Relaxed point defects in CaIrAs (Pnma)

Each is one defect in a periodic cell, named by the atoms that it adds and removes. Nearby atoms may have rearranged, and its site needn't be the most stable one. Unless it was free, the lattice is the bulk crystal's, which may come from another functional.

One Ca vacancy (As16Ca15Ir16), relaxed in r2SCAN:
47
Lattice="-6.9518 0 7.5461 6.9518 -8.4886 0 13.9035 -16.9773 15.0922" pbc="T T T"
As 5.462 -7.428 0.812
Ca 3.366 -5.29 1.303
Ca 6.882 -9.443 2.441
As 2.023 -3.191 2.853
Ir 4.423 -7.428 3.244
Ir 2.44 -5.3 4.193
As 4.906 -9.507 4.605
Ca 0.058 -3.185 5.119
Ca 3.594 -7.428 6.132
As 1.435 -5.299 6.633
Ir 5.89 -9.553 7.037
Ir -1.022 -5.284 7.08
Ir 0.945 -7.428 7.837
Ir 7.977 -11.687 8.007
As 12.445 -15.916 8.397
As 5.516 -11.666 8.399
Ca 10.307 -13.85 8.916
Ca 3.355 -9.494 8.916
Ca 13.81 -18.041 9.905
Ca 6.882 -13.901 9.987
As 8.975 -11.664 10.399
As 2.035 -7.428 10.733
Ir 11.48 -15.916 10.828
Ir 4.482 -11.701 10.83
Ir 9.462 -13.732 11.793
Ir 2.511 -9.612 11.793
As 11.893 -18.052 12.188
As 4.906 -13.837 12.151
Ca 7.01 -11.67 12.665
Ca 10.438 -15.916 13.654
Ca 3.543 -11.701 13.703
As 8.303 -13.846 14.109
As 1.351 -9.497 14.109
Ir 12.882 -18.06 14.626
Ir 5.89 -13.79 14.584
Ir 7.925 -15.916 15.472
Ir 14.929 -20.145 15.553
As 12.468 -20.166 15.945
Ca 10.318 -18.054 16.395
Ca 13.81 -22.28 17.451
As 8.958 -15.916 17.91
Ir 11.434 -20.131 18.376
Ir 9.392 -18.044 19.285
As 11.893 -22.269 19.734
Ca 7.037 -15.916 20.181
Ca 10.495 -20.131 21.249
As 8.386 -18.045 21.725
